Relaxed structures from a DFT study of these cases:
- Ir in place of one Ni atom 0.3 Å below the Ni/Si-terminated NiSi(111) surface; axes b < a < c
- Ir in place of one Ni atom 0.5 Å below the Ni/Si-terminated NiSi(111) surface; axes b < a < c
- Ir in place of one Ni atom 1.7 Å below the Ni/Si-terminated NiSi(111) surface; axes b < a < c
- Ir in place of one Ni atom 4.0 Å below the Ni/Si-terminated NiSi(111) surface; axes b < a < c

They can include metastable forms, forms that only their symmetry keeps from distorting, and reference structures, such as a clean host or a free molecule. Many lattices were held, and may come from another functional. Learned potentials proposed many of the starting structures, and made any amorphous part.

A slab (1 Ir, 35 Ni and 40 Si atoms), relaxed in rev-vdW-DF2 with the first 26 atoms held:
76
Lattice="10.154 0 0 -0.47 7.5943 0 0 0 24.3" pbc="T T F"
Si 8.977 0.833 5.5
Si 3.665 4.63 5.5
Ni 1.128 0.699 5.714
Ni 5.97 4.496 5.714
Si 5.958 2.223 5.849
Si 0.646 6.02 5.849
Si 3.379 1.497 5.925
Si 8.221 5.294 5.925
Ni 8.209 3.022 6.06
Ni 2.897 6.819 6.06
Si 0.36 2.887 6.274
Si 5.202 6.684 6.274
Ni 7.278 0.711 7.01
Ni 1.966 4.508 7.01
Ni 4.285 3.147 7.279
Ni 9.127 6.944 7.279
Si 1.049 0.97 8.015
Si 5.891 4.768 8.015
Ni 3.354 0.836 8.229
Ni 8.196 4.633 8.229
Si 5.605 1.635 8.44
Si 8.184 2.361 8.365
Si 0.293 5.432 8.44
Si 2.872 6.158 8.365
Ni 0.281 3.159 8.575
Ni 5.123 6.956 8.575
Si 2.584 3.022 8.773
Si 7.426 6.819 8.773
Ni 9.504 0.853 9.548
Ni 4.192 4.648 9.552
Ni 6.493 3.294 9.804
Ni 1.184 7.094 9.806
Si 3.241 1.141 10.524
Si 8.087 4.931 10.525
Ni 5.563 1.004 10.746
Ni 0.254 4.8 10.754
Si 7.817 1.777 10.944
Si 0.216 2.527 10.891
Si 2.504 5.573 10.949
Si 5.063 6.327 10.884
Ni 2.466 3.3 11.089
Ni 7.314 7.099 11.087
Si 4.786 3.177 11.322
Si 9.632 6.974 11.316
Ni 1.534 1.025 12.049
Ni 6.376 4.814 12.037
Ni 8.689 3.461 12.284
Ni 3.383 7.259 12.266
Si 5.451 1.279 13.068
Si 0.141 5.073 13.081
Ni 7.752 1.135 13.23
Ni 2.439 4.94 13.234
Si 2.404 2.678 13.425
Si 7.265 6.463 13.408
Si 9.983 1.96 13.506
Si 4.678 5.75 13.479
Ni 4.661 3.462 13.609
Ni 9.522 7.273 13.599
Si 6.977 3.31 13.758
Si 1.685 7.118 13.784
Ni 3.741 1.175 14.536
Ni 8.615 5.002 14.578
Ni 5.604 7.408 14.846
Ni 0.76 3.617 14.884
Si 2.246 5.215 15.641
Si 7.655 1.305 15.656
Ni 4.593 5.194 15.707
Ni 9.999 1.362 15.752
Si 2.106 2.101 16.039
Si 4.41 2.951 16.038
Ir 6.71 3.577 16.041
Si 6.927 5.944 16.047
Si 9.382 6.722 15.967
Ni 1.423 7.415 15.982
Si 3.688 7.198 16.221
Si 9.05 3.346 16.254

A slab (1 Ir, 35 Ni and 40 Si atoms), relaxed in rev-vdW-DF2 with the first 26 atoms held:
76
Lattice="10.154 0 0 -0.47 7.5943 0 0 0 24.3" pbc="T T F"
Si 8.977 0.833 5.5
Si 3.665 4.63 5.5
Ni 1.128 0.699 5.714
Ni 5.97 4.496 5.714
Si 5.958 2.223 5.849
Si 0.646 6.02 5.849
Si 3.379 1.497 5.925
Si 8.221 5.294 5.925
Ni 8.209 3.022 6.06
Ni 2.897 6.819 6.06
Si 0.36 2.887 6.274
Si 5.202 6.684 6.274
Ni 7.278 0.711 7.01
Ni 1.966 4.508 7.01
Ni 4.285 3.147 7.279
Ni 9.127 6.944 7.279
Si 1.049 0.97 8.015
Si 5.891 4.768 8.015
Ni 3.354 0.836 8.229
Ni 8.196 4.633 8.229
Si 5.605 1.635 8.44
Si 8.184 2.361 8.365
Si 0.293 5.432 8.44
Si 2.872 6.158 8.365
Ni 0.281 3.159 8.575
Ni 5.123 6.956 8.575
Si 2.584 3.019 8.772
Si 7.426 6.817 8.771
Ni 9.503 0.852 9.55
Ni 4.19 4.65 9.552
Ni 6.491 3.294 9.798
Ni 1.182 7.091 9.807
Si 3.241 1.137 10.529
Si 8.085 4.929 10.529
Ni 5.568 1.006 10.755
Ni 0.247 4.799 10.753
Si 7.82 1.784 10.945
Si 0.224 2.523 10.888
Si 2.5 5.574 10.949
Si 5.057 6.328 10.886
Ni 2.467 3.302 11.087
Ni 7.311 7.098 11.084
Si 4.784 3.176 11.316
Si 9.629 6.981 11.319
Ni 6.37 4.814 12.029
Ni 1.536 1.023 12.058
Ni 8.706 3.451 12.294
Ni 3.374 7.257 12.277
Si 5.431 1.288 13.075
Si 0.136 5.082 13.069
Ni 7.726 1.138 13.212
Ni 2.443 4.944 13.232
Si 2.397 2.687 13.416
Si 7.247 6.466 13.409
Si 9.981 1.941 13.53
Si 4.679 5.747 13.478
Ni 4.667 3.47 13.604
Ni 9.509 7.252 13.597
Si 6.986 3.328 13.776
Si 1.678 7.111 13.796
Ni 3.73 1.19 14.557
Ni 8.583 4.973 14.557
Ni 0.759 3.673 14.844
Ni 5.579 7.41 14.844
Si 7.483 1.42 15.631
Si 2.297 5.177 15.646
Ni 4.644 5.176 15.714
Ir 9.927 1.375 15.848
Si 2.093 2.126 16.044
Si 4.46 2.954 15.975
Ni 6.667 3.615 15.967
Si 6.906 5.903 16.018
Si 9.368 6.632 15.995
Ni 1.46 7.372 16.001
Si 3.708 7.179 16.237
Si 8.919 3.449 16.303

A slab (1 Ir, 35 Ni and 40 Si atoms), relaxed in rev-vdW-DF2 with the first 26 atoms held:
76
Lattice="10.154 0 0 -0.47 7.5943 0 0 0 24.3" pbc="T T F"
Si 8.977 0.833 5.5
Si 3.665 4.63 5.5
Ni 1.128 0.699 5.714
Ni 5.97 4.496 5.714
Si 5.958 2.223 5.849
Si 0.646 6.02 5.849
Si 3.379 1.497 5.925
Si 8.221 5.294 5.925
Ni 8.209 3.022 6.06
Ni 2.897 6.819 6.06
Si 0.36 2.887 6.274
Si 5.202 6.684 6.274
Ni 7.278 0.711 7.01
Ni 1.966 4.508 7.01
Ni 4.285 3.147 7.279
Ni 9.127 6.944 7.279
Si 1.049 0.97 8.015
Si 5.891 4.768 8.015
Ni 3.354 0.836 8.229
Ni 8.196 4.633 8.229
Si 5.605 1.635 8.44
Si 8.184 2.361 8.365
Si 0.293 5.432 8.44
Si 2.872 6.158 8.365
Ni 0.281 3.159 8.575
Ni 5.123 6.956 8.575
Si 2.586 3.019 8.774
Si 7.426 6.819 8.776
Ni 9.503 0.851 9.554
Ni 4.192 4.657 9.555
Ni 6.495 3.293 9.803
Ni 1.181 7.089 9.797
Si 3.248 1.127 10.527
Si 8.08 4.932 10.526
Ni 0.253 4.799 10.739
Ni 5.566 1.002 10.763
Si 0.22 2.53 10.874
Si 5.058 6.325 10.904
Si 7.818 1.776 10.956
Si 2.502 5.585 10.958
Ni 2.475 3.302 11.085
Ni 7.31 7.099 11.097
Si 4.792 3.175 11.31
Si 9.625 6.963 11.31
Ni 1.522 1.006 12.012
Ni 6.375 4.811 12.047
Ni 8.701 3.457 12.271
Ni 3.378 7.259 12.313
Si 0.129 5.089 13.049
Si 5.488 1.273 13.085
Ni 2.437 4.928 13.237
Ni 7.771 1.147 13.264
Si 2.392 2.671 13.387
Si 7.248 6.464 13.429
Si 10.005 1.938 13.454
Si 4.681 5.75 13.525
Ni 4.688 3.491 13.585
Ni 9.514 7.253 13.596
Si 7.013 3.345 13.806
Si 1.664 7.083 13.803
Ni 8.606 4.966 14.551
Ir 3.766 1.219 14.733
Ni 0.704 3.629 14.821
Ni 5.62 7.376 14.901
Si 2.294 5.122 15.629
Ni 9.889 1.33 15.666
Si 7.524 1.418 15.669
Ni 4.68 5.133 15.78
Si 1.879 2.102 15.979
Si 4.794 2.921 15.957
Ni 6.857 3.682 16.026
Si 6.986 5.944 16.036
Si 9.368 6.69 15.969
Ni 1.378 7.356 16.019
Si 9.06 3.366 16.261
Si 3.688 7.062 16.381

A slab (1 Ir, 35 Ni and 40 Si atoms), relaxed in rev-vdW-DF2 with the first 26 atoms held:
76
Lattice="10.154 0 0 -0.47 7.5943 0 0 0 24.3" pbc="T T F"
Si 8.977 0.833 5.5
Si 3.665 4.63 5.5
Ni 1.128 0.699 5.714
Ni 5.97 4.496 5.714
Si 5.958 2.223 5.849
Si 0.646 6.02 5.849
Si 3.379 1.497 5.925
Si 8.221 5.294 5.925
Ni 8.209 3.022 6.06
Ni 2.897 6.819 6.06
Si 0.36 2.887 6.274
Si 5.202 6.684 6.274
Ni 7.278 0.711 7.01
Ni 1.966 4.508 7.01
Ni 4.285 3.147 7.279
Ni 9.127 6.944 7.279
Si 1.049 0.97 8.015
Si 5.891 4.768 8.015
Ni 3.354 0.836 8.229
Ni 8.196 4.633 8.229
Si 5.605 1.635 8.44
Si 8.184 2.361 8.365
Si 0.293 5.432 8.44
Si 2.872 6.158 8.365
Ni 0.281 3.159 8.575
Ni 5.123 6.956 8.575
Si 2.588 3.025 8.778
Si 7.423 6.818 8.769
Ni 9.505 0.843 9.534
Ni 4.191 4.653 9.556
Ni 6.482 3.301 9.795
Ni 1.184 7.089 9.811
Si 3.25 1.134 10.525
Si 8.077 4.972 10.512
Ni 0.275 4.822 10.75
Ni 5.564 1.003 10.756
Si 7.796 1.743 10.906
Si 0.266 2.497 10.865
Si 5.054 6.33 10.893
Si 2.507 5.576 10.962
Ni 2.482 3.299 11.102
Ni 7.311 7.098 11.097
Si 4.792 3.175 11.325
Si 9.635 7.001 11.332
Ni 1.566 1.012 12.06
Ni 6.346 4.837 12.052
Ir 8.685 3.441 12.308
Ni 3.385 7.264 12.286
Si 5.444 1.276 13.087
Si 0.159 5.112 13.117
Ni 7.738 1.12 13.292
Ni 2.448 4.938 13.251
Si 2.407 2.676 13.443
Si 7.271 6.462 13.435
Si -0.095 1.932 13.548
Si 4.682 5.756 13.499
Ni 4.652 3.469 13.612
Ni 9.536 7.272 13.623
Si 1.708 7.118 13.813
Si 6.93 3.32 13.872
Ni 3.751 1.184 14.581
Ni 8.607 5.001 14.636
Ni 0.76 3.627 14.932
Ni 5.589 7.417 14.881
Si 7.568 1.382 15.687
Si 2.279 5.196 15.666
Ni 4.648 5.174 15.739
Ni 9.954 1.377 15.775
Si 4.507 2.937 15.99
Si 6.914 5.91 16.046
Si 9.374 6.737 15.982
Ni 1.425 7.421 16.006
Si 2.097 2.112 16.056
Ni 6.721 3.613 16.06
Si 8.991 3.371 16.285
Si 3.692 7.183 16.273
